Relaxed structures from a DFT study of In on B's site at the coherent twin boundary on (111) in BP (F-43m); a rotation twin

They can include metastable forms, forms that only their symmetry keeps from distorting, and reference structures, such as a clean host or a free molecule. Many lattices were held, and may come from another functional. Learned potentials proposed many of the starting structures, and made any amorphous part.

A periodic cell with the fault and a point defect at one site (167 B, 1 In and 168 P atoms), relaxed in r2SCAN:
336
Lattice="9.6139 -5.5506 0 0 11.1011 0 0 0 36.678" pbc="T T T"
P 4.796 -2.768 1.904
P 8.009 -2.775 1.915
P 0.001 0 1.925
P 3.208 0.003 1.916
P 6.41 0 1.921
P 1.607 2.776 1.915
P 4.821 2.783 1.904
P 8.014 2.772 1.915
P 0.001 5.537 1.904
P 3.206 5.551 1.92
P 6.408 5.554 1.915
P 1.602 8.323 1.916
B 6.39 -3.688 2.544
B 3.226 1.863 2.544
B 0.001 7.377 2.544
B 1.605 -0.926 2.575
B 4.806 -0.922 2.572
B 8.012 -0.928 2.572
B 0.001 1.852 2.575
B 6.414 1.851 2.572
B 1.604 4.623 2.572
B 4.811 4.628 2.572
B 8.011 4.625 2.575
B 3.202 7.402 2.572
P 6.381 -3.683 4.489
P 1.608 -0.928 4.539
P 4.805 -0.92 4.537
P 8.009 -0.929 4.537
P 6.415 1.85 4.537
P 0.001 1.857 4.539
P 3.235 1.867 4.489
P 1.606 4.622 4.537
P 4.81 4.63 4.537
P 8.007 4.623 4.539
P 0.001 7.368 4.489
P 3.2 7.401 4.537
B 7.965 -4.598 5.132
B 1.65 0.953 5.132
B 0.001 9.197 5.133
B 3.207 -1.851 5.197
B 6.402 -1.844 5.192
B 4.816 0.929 5.192
B 8.011 0.916 5.192
B 0.001 3.703 5.197
B 3.213 3.706 5.192
B 6.408 3.7 5.197
B 1.604 6.467 5.192
B 4.799 6.48 5.192
P 7.728 -4.461 7.05
P 1.885 1.089 7.05
P 0 8.926 7.05
P 3.201 -1.848 7.163
P 6.375 -1.809 7.167
P 4.859 0.935 7.166
P 7.993 0.876 7.167
P 0 3.697 7.163
P 3.239 3.741 7.167
P 6.413 3.703 7.163
P 1.62 6.427 7.166
P 4.755 6.485 7.167
B 4.797 -2.77 7.825
B 7.959 -2.707 7.822
B 3.289 0.013 7.822
B 6.409 0.001 7.826
B 7.98 2.697 7.822
B 1.656 2.843 7.822
B 4.817 2.781 7.825
B 0 5.54 7.825
B 3.205 5.551 7.825
B 6.325 5.563 7.822
B 1.634 8.247 7.822
In 0 0.001 7.85
P 4.804 -2.773 9.816
P 8.003 -2.773 9.821
P 3.209 0.007 9.821
P 6.408 0 9.819
P 1.61 2.777 9.821
P 4.809 2.777 9.816
P 8.014 2.768 9.821
P -0.001 5.549 9.816
P 3.204 5.551 9.819
P 6.404 5.557 9.821
P 1.599 8.319 9.821
P -0.001 0.001 10.177
B 3.203 -1.849 10.475
B 6.405 -1.849 10.485
B 4.809 0.929 10.485
B 8.012 0.922 10.485
B -0.001 3.7 10.475
B 3.208 3.702 10.485
B 6.41 3.701 10.475
B 1.6 6.473 10.485
B 4.804 6.479 10.485
B 7.971 -4.602 10.558
B 1.641 0.949 10.558
B -0.001 9.206 10.558
P 3.202 -1.849 12.442
P 6.403 -1.848 12.45
P 4.809 0.929 12.45
P 8.012 0.921 12.45
P -0.001 3.7 12.442
P 3.208 3.702 12.45
P 6.409 3.701 12.442
P 1.6 6.471 12.45
P 4.802 6.48 12.45
P 7.977 -4.606 12.496
P 1.634 0.945 12.496
P 9.613 3.663 12.496
B 6.387 -3.688 13.133
B 9.612 -3.695 13.111
B 1.605 -0.927 13.111
B 4.803 -0.922 13.1
B 8.009 -0.928 13.1
B 9.613 1.827 13.133
B 3.224 1.863 13.133
B 6.411 1.851 13.1
B 1.602 4.623 13.1
B 4.808 4.629 13.1
B 8.006 4.624 13.111
B 3.2 7.402 13.1
P 6.396 -3.693 15.082
P 9.612 -3.696 15.07
P 1.603 -0.926 15.07
P 4.804 -0.923 15.064
P 8.01 -0.926 15.064
P 9.612 1.837 15.082
P 3.215 1.858 15.082
P 6.409 1.852 15.064
P 1.601 4.624 15.064
P 4.807 4.627 15.064
P 8.007 4.625 15.07
P 3.201 7.402 15.064
B 9.612 -5.55 15.718
B 4.798 -2.77 15.727
B 8.007 -2.773 15.722
B 3.205 0.003 15.722
B 6.407 0.001 15.715
B 9.612 -0.008 15.727
B 1.603 2.777 15.722
B 4.813 2.78 15.727
B 8.01 2.773 15.722
B 3.203 5.551 15.715
B 6.405 5.553 15.722
B 1.6 8.324 15.722
P 9.612 -5.55 17.678
P 4.801 -2.772 17.683
P 8.009 -2.774 17.681
P 3.204 0.001 17.681
P 6.407 0.001 17.677
P 9.612 -0.004 17.684
P 1.601 2.777 17.681
P 4.81 2.779 17.683
P 8.009 2.775 17.681
P 3.203 5.551 17.677
P 6.406 5.552 17.681
P 1.601 8.326 17.681
B 8.009 -4.624 18.331
B 9.612 -1.852 18.336
B 3.201 -1.848 18.336
B 6.406 -1.849 18.331
B 1.601 0.926 18.331
B 4.806 0.927 18.331
B 8.01 0.924 18.331
B 3.204 3.702 18.331
B 6.409 3.702 18.336
B 9.612 3.701 18.331
B 1.6 6.475 18.332
B 4.804 6.477 18.331
P 8.01 -4.625 20.291
P 9.612 -1.851 20.293
P 3.202 -1.849 20.293
P 6.407 -1.849 20.291
P 1.601 0.926 20.291
P 4.806 0.926 20.291
P 8.01 0.925 20.291
P 3.203 3.701 20.291
P 6.409 3.702 20.293
P 9.612 3.701 20.291
P 1.601 6.476 20.291
P 4.805 6.476 20.291
B 6.407 -3.7 20.942
B 9.612 -3.701 20.944
B 1.6 -0.924 20.944
B 4.805 -0.924 20.943
B 8.01 -0.925 20.943
B 3.203 1.851 20.942
B 6.408 1.851 20.943
B 9.612 1.851 20.942
B 1.601 4.626 20.943
B 4.805 4.626 20.943
B 8.011 4.626 20.944
B 3.203 7.401 20.943
P 6.408 -3.7 22.901
P 1.601 -0.924 22.902
P 4.806 -0.924 22.902
P 8.011 -0.924 22.902
P -0.001 1.85 22.902
P 3.204 1.851 22.901
P 6.409 1.851 22.902
P 1.602 4.626 22.902
P 4.806 4.626 22.902
P 8.011 4.626 22.902
P -0.001 7.401 22.901
P 3.204 7.401 22.902
B 4.806 -2.775 23.554
B 8.011 -2.775 23.553
B -0.001 0 23.554
B 3.204 0 23.553
B 6.408 0 23.554
B 1.602 2.776 23.553
B 4.806 2.776 23.553
B 8.011 2.776 23.553
B -0.001 5.551 23.553
B 3.204 5.551 23.554
B 6.409 5.551 23.553
B 1.602 8.326 23.553
P 4.807 -2.775 25.511
P 8.012 -2.775 25.511
P 0 0.001 25.512
P 3.205 0 25.511
P 6.41 0 25.512
P 1.602 2.776 25.511
P 4.807 2.776 25.511
P 8.012 2.776 25.511
P 0 5.551 25.511
P 3.205 5.551 25.512
P 6.41 5.551 25.511
P 1.602 8.326 25.511
B 8.012 -4.625 26.164
B 3.205 -1.85 26.164
B 6.41 -1.85 26.165
B 1.603 0.926 26.165
B 4.807 0.925 26.164
B 8.012 0.926 26.165
B 0 3.701 26.164
B 3.205 3.701 26.164
B 6.409 3.701 26.164
B 1.603 6.476 26.165
B 4.807 6.476 26.164
B 0 9.251 26.164
P 8.012 -4.625 28.146
P 6.41 -1.85 28.147
P 3.206 -1.85 28.147
P 1.603 0.926 28.147
P 4.808 0.925 28.147
P 8.013 0.926 28.147
P 0.001 3.701 28.147
P 3.206 3.7 28.147
P 6.41 3.701 28.147
P 1.603 6.476 28.147
P 4.808 6.476 28.147
P 0.001 9.251 28.147
B 4.808 -2.775 28.804
B 8.013 -2.775 28.804
B 0.001 0 28.803
B 3.206 0 28.804
B 6.41 0 28.803
B 1.604 2.776 28.804
B 4.808 2.775 28.804
B 8.013 2.776 28.804
B 0.001 5.551 28.804
B 3.206 5.551 28.803
B 6.41 5.551 28.804
B 1.603 8.326 28.804
P 4.808 -2.775 30.76
P 8.013 -2.775 30.76
P 0.001 0 30.758
P 3.206 0 30.76
P 6.41 0 30.759
P 1.604 2.775 30.76
P 4.808 2.775 30.76
P 8.013 2.776 30.76
P 0.001 5.551 30.76
P 3.206 5.551 30.759
P 6.41 5.551 30.76
P 1.603 8.326 30.76
B 6.411 -3.7 31.413
B 1.603 -0.924 31.411
B 4.809 -0.925 31.411
B 8.013 -0.925 31.411
B 0.001 1.85 31.411
B 3.206 1.85 31.412
B 6.411 1.85 31.411
B 1.604 4.626 31.411
B 4.808 4.626 31.411
B 8.014 4.626 31.411
B 0.001 7.401 31.412
B 3.206 7.401 31.411
P 6.411 -3.7 33.372
P 1.603 -0.924 33.369
P 4.808 -0.925 33.37
P 8.013 -0.925 33.37
P 0.002 1.849 33.369
P 3.206 1.85 33.372
P 6.411 1.85 33.37
P 1.604 4.625 33.37
P 4.809 4.626 33.37
P 8.014 4.626 33.369
P 0.002 7.401 33.372
P 3.206 7.401 33.37
B 8.014 -4.625 34.024
B 3.204 -1.849 34.019
B 6.411 -1.849 34.023
B 1.604 0.925 34.024
B 4.809 0.925 34.023
B 8.013 0.925 34.023
B 0.002 3.698 34.019
B 3.207 3.701 34.023
B 6.413 3.702 34.019
B 1.604 6.475 34.023
B 4.808 6.476 34.023
B 0.002 9.252 34.024
P 8.013 -4.626 35.984
P 3.203 -1.848 35.976
P 6.409 -1.849 35.983
P 1.603 0.925 35.984
P 4.81 0.926 35.983
P 8.013 0.924 35.982
P 0.002 3.697 35.976
P 3.208 3.701 35.982
P 6.414 3.702 35.976
P 1.604 6.474 35.983
P 4.807 6.477 35.983
P 0.001 9.252 35.984
B 4.801 -2.771 36.627
B 8.013 -2.775 36.634
B 0.002 0 36.64
B 3.206 0 36.634
B 6.411 0 36.637
B 1.604 2.776 36.634
B 4.816 2.78 36.627
B 8.013 2.776 36.634
B 0.002 5.542 36.627
B 3.206 5.551 36.637
B 6.411 5.551 36.634
B 1.604 8.326 36.634

A periodic cell with the fault and a point defect at one site (167 B, 1 In and 168 P atoms), relaxed in r2SCAN:
336
Lattice="9.6139 -5.5506 0 0 11.1011 0 0 0 36.678" pbc="T T T"
P 8.011 -2.775 1.92
P 0 0 1.922
P 3.204 0 1.922
P 6.408 0.001 1.917
P 9.613 -0.002 1.917
P 1.602 2.774 1.923
P 4.807 2.775 1.92
P 8.013 2.775 1.917
P 3.205 5.549 1.917
P 6.41 5.552 1.917
P 1.602 8.325 1.92
P 4.805 8.325 1.917
B 6.406 -3.698 2.569
B 1.602 -0.926 2.576
B 4.808 -0.926 2.571
B 8.008 -0.924 2.568
B 0 1.85 2.576
B 3.205 1.85 2.576
B 6.412 1.852 2.568
B 1.602 4.626 2.571
B 4.81 4.627 2.568
B 8.011 4.625 2.571
B 0 7.397 2.568
B 3.204 7.397 2.568
P 6.404 -3.697 4.526
P 9.612 -3.7 4.537
P 4.808 -0.926 4.53
P 8.006 -0.923 4.526
P 3.207 1.851 4.537
P 6.415 1.853 4.526
P 1.602 4.627 4.531
P 4.812 4.628 4.526
P 8.009 4.624 4.531
P 0 7.394 4.526
P 3.205 7.394 4.526
P 1.602 10.173 4.537
B 6.408 -1.85 5.189
B 9.604 -1.842 5.174
B 1.602 0.925 5.198
B 4.819 0.929 5.174
B 8.012 0.925 5.185
B 3.214 3.708 5.174
B 6.41 3.7 5.189
B 9.611 3.688 5.174
B 1.602 6.475 5.189
B 4.807 6.475 5.184
B 7.999 6.48 5.174
B 3.207 9.238 5.174
P 9.602 -1.832 7.125
P 4.828 0.926 7.125
P 8.011 0.925 7.148
P 3.216 3.719 7.125
P 9.603 3.681 7.125
P 4.807 6.475 7.148
P 7.99 6.476 7.126
P 3.214 9.231 7.125
P 6.411 -1.852 7.155
P 1.602 0.925 7.165
P 6.406 3.699 7.155
P 1.602 6.478 7.155
B 3.25 -0.027 7.745
B 1.602 2.828 7.746
B 9.568 5.524 7.746
B 8.016 -2.778 7.803
B 6.421 -0.001 7.814
B 9.609 0.011 7.814
B 4.802 2.772 7.803
B 8.004 2.765 7.814
B 6.397 5.549 7.814
B 3.209 5.561 7.814
B 1.602 8.331 7.803
B 4.813 8.316 7.814
P 3.496 -0.168 9.677
P 1.602 3.111 9.677
P 9.322 5.382 9.677
P 8.013 -2.776 9.795
P 6.464 -0.004 9.811
P 9.59 0.049 9.811
P 7.979 2.73 9.811
P 4.803 2.774 9.795
P 6.355 5.546 9.811
P 3.228 5.6 9.811
P 1.601 8.329 9.795
P 4.837 8.281 9.811
B 6.416 -1.855 10.466
B 9.578 -1.776 10.463
In 1.602 0.925 10.478
B 4.889 0.919 10.463
B 8.011 0.925 10.479
B 9.565 3.632 10.463
B 6.4 3.696 10.466
B 3.239 3.776 10.462
B 1.602 6.485 10.466
B 4.806 6.475 10.479
B 7.928 6.469 10.463
B 3.251 9.183 10.463
P 3.21 -1.852 12.438
P 6.414 -1.853 12.433
P 4.811 0.921 12.438
P 8.01 0.926 12.442
P 0.001 3.708 12.438
P 3.202 3.708 12.438
P 6.402 3.697 12.434
P 9.606 3.698 12.438
P 1.601 6.483 12.434
P 4.806 6.476 12.442
P 8.005 6.472 12.438
P 1.601 0.926 12.797
B 6.408 -3.7 13.098
B 4.811 -0.928 13.093
B 8.011 -0.925 13.098
B 6.408 1.85 13.098
B 9.612 1.851 13.098
B 1.601 4.632 13.093
B 4.805 4.626 13.098
B 8.005 4.623 13.093
B 3.203 7.402 13.098
B 9.571 -3.676 13.17
B 3.244 1.875 13.169
B 1.601 10.129 13.169
P 6.407 -3.697 15.066
P 9.579 -3.68 15.11
P 4.808 -0.925 15.06
P 8.008 -0.924 15.066
P 3.238 1.871 15.11
P 6.41 1.853 15.066
P 1.601 4.629 15.06
P 4.809 4.627 15.066
P 8.009 4.625 15.06
P 0 7.399 15.066
P 3.203 7.399 15.066
P 1.602 10.137 15.109
B 3.208 -0.002 15.725
B 6.408 0.002 15.717
B 9.611 -0.001 15.717
B 1.601 2.782 15.725
B 8.013 2.776 15.717
B 3.205 5.55 15.717
B 9.608 5.548 15.725
B 6.409 5.553 15.717
B 4.804 8.326 15.717
B 7.99 -2.763 15.752
B 4.826 2.788 15.751
B 1.601 8.303 15.751
P 4.805 -2.773 17.681
P 8 -2.767 17.7
P 3.207 0 17.685
P 6.408 0.002 17.681
P 1.602 2.78 17.685
P 4.817 2.783 17.699
P 8.012 2.777 17.681
P -0.001 5.551 17.681
P 3.204 5.551 17.681
P 6.41 5.552 17.681
P 9.611 5.55 17.685
P 1.602 8.314 17.699
B 8.009 -4.623 18.338
B 6.402 -1.845 18.345
B 9.611 -1.848 18.338
B 1.602 0.926 18.333
B 4.809 0.927 18.338
B 8.011 0.926 18.332
B 3.206 3.703 18.338
B 6.415 3.706 18.344
B 1.601 6.469 18.344
B 4.806 6.477 18.332
B -0.001 9.249 18.338
B 3.204 9.249 18.338
P 8.01 -4.624 20.297
P 3.205 -1.849 20.297
P 6.405 -1.847 20.301
P 1.602 0.926 20.295
P 4.807 0.926 20.297
P 8.011 0.926 20.294
P 0 3.703 20.297
P 3.204 3.702 20.298
P 6.413 3.704 20.3
P 9.613 3.701 20.297
P 1.602 6.472 20.3
P 4.807 6.477 20.294
B 6.408 -3.699 20.948
B 1.602 -0.924 20.947
B 8.01 -0.923 20.948
B -0.001 1.852 20.947
B 3.204 1.851 20.947
B 6.41 1.852 20.948
B 4.808 4.627 20.948
B -0.001 7.401 20.948
B 3.204 7.401 20.948
B 4.805 -0.923 20.953
B 1.602 4.625 20.953
B 8.013 4.628 20.952
P 6.408 -3.699 22.907
P 1.602 -0.924 22.907
P 4.806 -0.923 22.91
P 8.011 -0.923 22.907
P 0 1.851 22.907
P 3.204 1.851 22.907
P 6.41 1.851 22.907
P 1.602 4.625 22.91
P 4.807 4.627 22.907
P 8.012 4.627 22.909
P 0 7.401 22.907
P 3.205 7.401 22.907
B 4.806 -2.774 23.56
B 8.011 -2.774 23.559
B 0 0.001 23.56
B 3.204 0.002 23.561
B 6.409 0.001 23.56
B 1.602 2.776 23.56
B 4.807 2.777 23.559
B 8.012 2.777 23.56
B 0 5.551 23.56
B 3.205 5.551 23.56
B 6.409 5.552 23.56
B 1.602 8.327 23.559
P 4.807 -2.774 25.517
P 8.011 -2.774 25.517
P 0 0.002 25.517
P 3.204 0.001 25.518
P 6.409 0.001 25.517
P 1.602 2.776 25.518
P 4.807 2.776 25.517
P 8.012 2.776 25.517
P 0 5.552 25.517
P 3.205 5.552 25.517
P 6.409 5.552 25.517
P 1.602 8.327 25.517
B 8.012 -4.624 26.171
B 3.204 -1.849 26.171
B 6.409 -1.849 26.17
B 1.602 0.926 26.172
B 4.807 0.926 26.171
B 8.011 0.926 26.171
B 0 3.701 26.171
B 3.205 3.701 26.171
B 6.409 3.702 26.17
B 1.602 6.476 26.17
B 4.807 6.477 26.171
B 0 9.252 26.17
P 8.012 -4.625 28.153
P 3.205 -1.85 28.153
P 6.41 -1.85 28.152
P 1.603 0.925 28.153
P 4.808 0.925 28.153
P 8.012 0.926 28.153
P 0.001 3.701 28.153
P 3.205 3.701 28.153
P 6.41 3.701 28.153
P 1.603 6.476 28.153
P 4.807 6.476 28.153
P 0.001 9.251 28.153
B 4.808 -2.775 28.81
B 8.012 -2.775 28.809
B 0.001 0 28.81
B 3.205 0 28.81
B 6.41 0 28.81
B 1.603 2.776 28.81
B 4.808 2.776 28.809
B 8.012 2.776 28.81
B 0.001 5.551 28.81
B 3.205 5.551 28.81
B 6.41 5.551 28.81
B 1.603 8.326 28.809
P 4.807 -2.775 30.766
P 8.012 -2.775 30.765
P 0 0 30.766
P 3.205 0 30.766
P 6.41 0 30.766
P 1.603 2.775 30.766
P 4.807 2.775 30.766
P 8.012 2.775 30.766
P 0 5.551 30.766
P 3.205 5.551 30.766
P 6.409 5.551 30.766
P 1.603 8.326 30.766
B 6.41 -3.7 31.418
B 1.603 -0.925 31.417
B 4.807 -0.925 31.417
B 8.012 -0.925 31.417
B 0 1.85 31.417
B 3.205 1.85 31.417
B 6.41 1.85 31.417
B 1.603 4.626 31.418
B 4.807 4.626 31.418
B 8.012 4.626 31.417
B 0.001 7.401 31.418
B 3.205 7.401 31.418
P 6.41 -3.701 33.376
P 1.603 -0.925 33.376
P 4.807 -0.925 33.376
P 8.012 -0.926 33.376
P 0 1.85 33.376
P 3.205 1.85 33.376
P 6.409 1.85 33.376
P 1.602 4.625 33.376
P 4.807 4.625 33.376
P 8.012 4.625 33.376
P 0 7.401 33.376
P 3.205 7.401 33.376
B 8.012 -4.626 34.028
B 6.41 -1.85 34.028
B 3.205 -1.85 34.028
B 1.602 0.925 34.028
B 4.807 0.925 34.028
B 8.012 0.925 34.027
B 0 3.7 34.028
B 3.204 3.7 34.028
B 6.409 3.7 34.028
B 1.603 6.476 34.028
B 4.807 6.476 34.027
B 0.001 9.251 34.028
P 8.013 -4.626 35.987
P 3.205 -1.85 35.987
P 6.41 -1.851 35.987
P 1.603 0.925 35.987
P 4.807 0.925 35.987
P 8.012 0.925 35.986
P 0.001 3.699 35.987
P 3.205 3.699 35.987
P 6.41 3.7 35.987
P 1.603 6.475 35.987
P 4.807 6.475 35.986
P 0.001 9.251 35.986
B 4.807 -2.775 36.637
B 8.012 -2.776 36.639
B 0.001 0 36.64
B 3.205 0 36.64
B 6.409 0 36.637
B 1.603 2.774 36.64
B 4.807 2.775 36.639
B 8.013 2.775 36.637
B 0 5.549 36.637
B 3.205 5.549 36.637
B 6.41 5.551 36.637
B 1.603 8.326 36.639

A periodic cell with the fault and a point defect at one site (167 B, 1 In and 168 P atoms), relaxed in r2SCAN:
336
Lattice="9.6139 -5.5506 0 0 11.1011 0 0 0 36.678" pbc="T T T"
P 7.98 -2.757 1.867
P 3.21 -0.003 1.919
P 6.407 0.005 1.919
P 9.61 -0.003 1.919
P 1.601 2.783 1.919
P 4.836 2.794 1.867
P 8.015 2.775 1.919
P 3.207 5.548 1.919
P 9.607 5.547 1.919
P 6.41 5.556 1.92
P 1.601 8.291 1.867
P 4.801 8.326 1.919
B 9.563 -3.671 2.509
B 3.254 1.88 2.509
B 1.602 10.119 2.509
B 6.401 -3.696 2.575
B 4.809 -0.926 2.579
B 8.004 -0.92 2.575
B 9.612 1.843 2.575
B 6.416 1.855 2.575
B 1.602 4.629 2.579
B 4.813 4.631 2.575
B 8.008 4.625 2.579
B 3.204 7.393 2.575
P 9.324 -3.533 4.426
P 3.493 2.018 4.426
P 1.601 9.842 4.426
P 4.805 -0.924 4.546
P 1.601 4.625 4.546
P 8.012 4.627 4.546
P 7.979 -0.885 4.552
P 9.594 1.803 4.552
P 6.459 1.859 4.552
P 4.838 4.666 4.552
P 3.222 7.354 4.552
P 6.358 7.409 4.552
B 6.401 -1.845 5.21
B 9.565 -1.782 5.206
In 1.602 0.926 5.19
B 4.889 0.934 5.205
B 8.011 0.926 5.207
B 9.579 3.625 5.205
B 6.416 3.705 5.21
B 3.252 3.768 5.206
B 1.601 6.468 5.21
B 4.806 6.476 5.207
B 7.928 6.484 5.206
B 3.238 9.176 5.205
P 8.008 -4.619 7.183
P 9.607 -1.85 7.183
P 6.403 -1.847 7.178
P 4.809 0.931 7.183
P 8.011 0.925 7.175
P 3.211 3.7 7.183
P 6.414 3.704 7.178
P 1.602 6.47 7.178
P 4.806 6.476 7.175
P 0.003 9.246 7.183
P 3.2 9.246 7.183
P 1.602 0.925 7.503
B 8.006 -2.772 7.842
B 6.409 0.003 7.838
B 9.611 -0.001 7.839
B 4.812 2.779 7.841
B 8.013 2.774 7.839
B 3.207 5.55 7.838
B 6.408 5.554 7.839
B 1.602 8.32 7.841
B 4.804 8.325 7.838
B 3.237 -0.019 7.912
B 1.602 2.813 7.912
B 9.581 5.532 7.912
P 8.013 -2.776 9.833
P 6.413 0 9.829
P 9.612 0.004 9.83
P 4.806 2.775 9.832
P 8.009 2.773 9.829
P 3.206 5.554 9.829
P 6.405 5.55 9.829
P 1.602 8.327 9.832
P 4.809 8.323 9.829
P 3.232 -0.016 9.88
P 1.602 2.807 9.88
P 9.586 5.535 9.88
B 6.41 -1.851 10.489
B 9.605 -1.839 10.509
B 1.602 0.925 10.504
B 4.821 0.927 10.509
B 8.011 0.925 10.489
B 3.214 3.711 10.509
B 6.408 3.7 10.489
B 9.609 3.687 10.509
B 1.602 6.477 10.489
B 4.807 6.476 10.489
B 7.997 6.478 10.509
B 3.21 9.238 10.509
P 8.004 -4.622 12.46
P 6.409 -1.85 12.45
P 9.608 -1.845 12.46
P 1.602 0.925 12.458
P 4.814 0.928 12.46
P 8.012 0.925 12.451
P 3.211 3.705 12.46
P 6.41 3.701 12.45
P 1.603 6.475 12.45
P 4.807 6.476 12.451
P -0.001 9.243 12.46
P 3.206 9.243 12.46
B 6.405 -3.698 13.109
B 9.611 -3.699 13.107
B 4.808 -0.926 13.105
B 8.008 -0.923 13.109
B 3.207 1.852 13.107
B 6.413 1.853 13.109
B 1.603 4.626 13.105
B 4.811 4.628 13.109
B 8.011 4.625 13.105
B 0 7.396 13.109
B 3.205 7.396 13.109
B 1.602 10.173 13.107
P 6.407 -3.699 15.067
P 1.603 -0.926 15.065
P 4.808 -0.925 15.065
P 8.01 -0.924 15.067
P 0 1.851 15.065
P 3.206 1.851 15.065
P 6.412 1.852 15.067
P 1.603 4.626 15.065
P 4.81 4.627 15.067
P 8.012 4.625 15.065
P 0 7.398 15.067
P 3.205 7.398 15.067
B 4.806 -2.775 15.718
B 8.011 -2.775 15.717
B 0 0 15.716
B 3.205 0 15.716
B 6.409 0.001 15.718
B 1.603 2.775 15.716
B 4.808 2.776 15.717
B 8.013 2.775 15.719
B 0 5.549 15.718
B 3.206 5.549 15.719
B 6.41 5.551 15.718
B 1.603 8.324 15.717
P 4.807 -2.775 17.677
P 8.012 -2.775 17.676
P 0 0 17.676
P 3.205 0 17.675
P 6.409 0 17.677
P 1.603 2.775 17.676
P 4.808 2.775 17.676
P 8.013 2.775 17.677
P 0 5.55 17.677
P 3.205 5.55 17.677
P 6.41 5.551 17.677
P 1.603 8.325 17.676
B 8.012 -4.625 18.328
B 3.205 -1.85 18.328
B 6.41 -1.85 18.328
B 1.603 0.925 18.327
B 4.807 0.925 18.328
B 8.012 0.925 18.328
B 0 3.7 18.328
B 3.205 3.7 18.328
B 6.41 3.7 18.328
B 1.603 6.475 18.328
B 4.808 6.475 18.328
B 0.001 9.251 18.328
P 8.013 -4.625 20.287
P 3.205 -1.85 20.287
P 6.41 -1.85 20.287
P 1.603 0.925 20.286
P 4.808 0.925 20.287
P 8.012 0.925 20.287
P 0.001 3.7 20.287
P 3.206 3.7 20.287
P 6.41 3.7 20.287
P 1.603 6.475 20.287
P 4.808 6.475 20.287
P 0.001 9.251 20.287
B 6.41 -3.701 20.938
B 1.603 -0.925 20.938
B 4.808 -0.925 20.938
B 8.012 -0.925 20.938
B 0.001 1.85 20.938
B 3.205 1.85 20.938
B 6.41 1.85 20.938
B 1.603 4.625 20.938
B 4.808 4.625 20.938
B 8.012 4.625 20.938
B 0.001 7.401 20.938
B 3.205 7.4 20.938
P 6.41 -3.7 22.897
P 1.603 -0.925 22.897
P 4.808 -0.925 22.896
P 8.012 -0.925 22.897
P 0.001 1.85 22.897
P 3.205 1.85 22.897
P 6.41 1.85 22.897
P 1.603 4.625 22.896
P 4.808 4.626 22.897
P 8.012 4.626 22.897
P 0.001 7.401 22.897
P 3.205 7.401 22.897
B 4.808 -2.775 23.548
B 8.012 -2.775 23.548
B 0.001 0 23.548
B 3.205 0 23.548
B 6.41 0 23.548
B 1.603 2.775 23.548
B 4.808 2.775 23.548
B 8.012 2.775 23.548
B 0.001 5.551 23.548
B 3.205 5.551 23.548
B 6.41 5.551 23.548
B 1.603 8.326 23.548
P 4.808 -2.775 25.506
P 8.012 -2.775 25.506
P 0.001 0 25.505
P 3.205 0 25.505
P 6.41 0 25.506
P 1.603 2.776 25.505
P 4.808 2.776 25.506
P 8.012 2.776 25.506
P 0.001 5.551 25.506
P 3.205 5.551 25.506
P 6.41 5.551 25.506
P 1.603 8.326 25.506
B 8.012 -4.625 26.159
B 3.205 -1.85 26.159
B 6.41 -1.85 26.159
B 1.603 0.925 26.158
B 4.807 0.926 26.159
B 8.012 0.926 26.158
B 0.001 3.701 26.159
B 3.205 3.701 26.159
B 6.41 3.701 26.159
B 1.603 6.476 26.159
B 4.807 6.476 26.158
B 0.001 9.251 26.159
P 8.012 -4.625 28.141
P 3.205 -1.85 28.141
P 6.409 -1.85 28.141
P 1.603 0.926 28.139
P 4.807 0.926 28.141
P 8.012 0.926 28.14
P 0 3.701 28.141
P 3.205 3.701 28.141
P 6.409 3.701 28.141
P 1.603 6.476 28.141
P 4.807 6.476 28.14
P 0 9.252 28.141
B 4.807 -2.775 28.797
B 8.012 -2.775 28.798
B 0.001 0.001 28.797
B 3.204 0.001 28.797
B 6.41 0.001 28.797
B 1.603 2.775 28.797
B 4.807 2.776 28.798
B 8.012 2.776 28.797
B 0 5.551 28.797
B 3.205 5.551 28.797
B 6.409 5.551 28.797
B 1.603 8.327 28.798
P 4.806 -2.774 30.753
P 8.011 -2.775 30.755
P 0.001 0.001 30.752
P 3.203 0.001 30.752
P 6.409 0.001 30.753
P 1.602 2.775 30.752
P 4.807 2.776 30.755
P 8.012 2.776 30.753
P 0 5.551 30.753
P 3.205 5.551 30.753
P 6.409 5.552 30.753
P 1.602 8.327 30.755
B 6.409 -3.7 31.405
B 1.602 -0.924 31.406
B 4.805 -0.923 31.401
B 8.011 -0.924 31.405
B 0 1.851 31.406
B 3.204 1.851 31.406
B 6.41 1.851 31.405
B 1.602 4.624 31.401
B 4.807 4.627 31.405
B 8.013 4.627 31.401
B 0 7.401 31.405
B 3.205 7.401 31.405
P 6.408 -3.699 33.364
P 1.602 -0.924 33.366
P 4.803 -0.922 33.357
P 8.01 -0.924 33.364
P 0 1.851 33.366
P 3.204 1.851 33.366
P 6.41 1.852 33.364
P 1.602 4.623 33.357
P 4.808 4.627 33.364
P 8.014 4.628 33.357
P -0.001 7.4 33.364
P 3.204 7.4 33.364
B 8.011 -4.625 34.015
B 3.205 -1.849 34.015
B 6.401 -1.845 34.008
B 1.602 0.926 34.022
B 4.807 0.926 34.015
B 8.011 0.926 34.019
B 0 3.702 34.015
B 3.204 3.702 34.015
B 6.416 3.706 34.008
B 9.613 3.701 34.015
B 1.602 6.468 34.008
B 4.807 6.477 34.019
P 8.008 -4.622 35.975
P 6.396 -1.842 35.962
P 9.609 -1.849 35.975
P 1.602 0.926 35.985
P 4.809 0.929 35.975
P 8.011 0.926 35.981
P 3.208 3.702 35.975
P 6.421 3.709 35.962
P 1.601 6.462 35.962
P 4.806 6.477 35.981
P 0 9.248 35.975
P 3.202 9.248 35.975
B 4.803 -2.773 36.632
B 7.989 -2.762 36.601
B 3.206 0 36.634
B 6.406 0.003 36.632
B 9.612 -0.002 36.632
B 1.602 2.778 36.634
B 4.828 2.789 36.601
B 8.014 2.777 36.632
B 3.205 5.549 36.632
B 6.411 5.554 36.632
B 9.611 5.55 36.634
B 1.601 8.301 36.601
